Relaxed crystal structures

NbFeSi (Pnma), relaxed in r2SCAN+rVV10:
{"group": "Pnma", "cell": {"a": 6.317, "b": 3.509, "c": 7.452}, "sites": [["Nb", "4c", 0.034, 0.25, 0.1681], ["Fe", "4c", 0.1356, 0.25, 0.5625], ["Si", "4c", 0.2656, 0.25, 0.8687]]}

Nb4NiGe (P4/mcc), relaxed in r2SCAN+rVV10:
{"group": "P4/mcc", "cell": {"a": 6.24, "c": 4.995}, "sites": [["Nb", "8m", 0.1487, 0.334, 0], ["Ni", "2a", 0, 0, 0.25], ["Ge", "2c", 0.5, 0.5, 0.25]]}

Nb5Co (Cmmm), relaxed in r2SCAN+rVV10:
{"group": "Cmmm", "cell": {"a": 4.565, "b": 13.502, "c": 3.253}, "sites": [["Nb", "2a", 0, 0, 0], ["Nb", "4i", 0, 0.3397, 0], ["Nb", "4j", 0, 0.1641, 0.5], ["Co", "2c", 0.5, 0, 0.5]]}

NbFeGe (Ima2), no spin, relaxed in r2SCAN+rVV10:
{"group": "Ima2", "cell": {"a": 7.282, "b": 10.852, "c": 6.329}, "sites": [["Nb", "4b", 0.25, 0.0004, 0], ["Nb", "4b", 0.25, 0.2315, 0.3465], ["Nb", "4b", 0.25, 0.6939, 0.8877], ["Fe", "4a", 0, 0, 0.3437], ["Fe", "8c", 0.0391, 0.6199, 0.2061], ["Ge", "4b", 0.25, 0.0353, 0.5832], ["Ge", "8c", 0.0064, 0.6663, 0.5842]]}
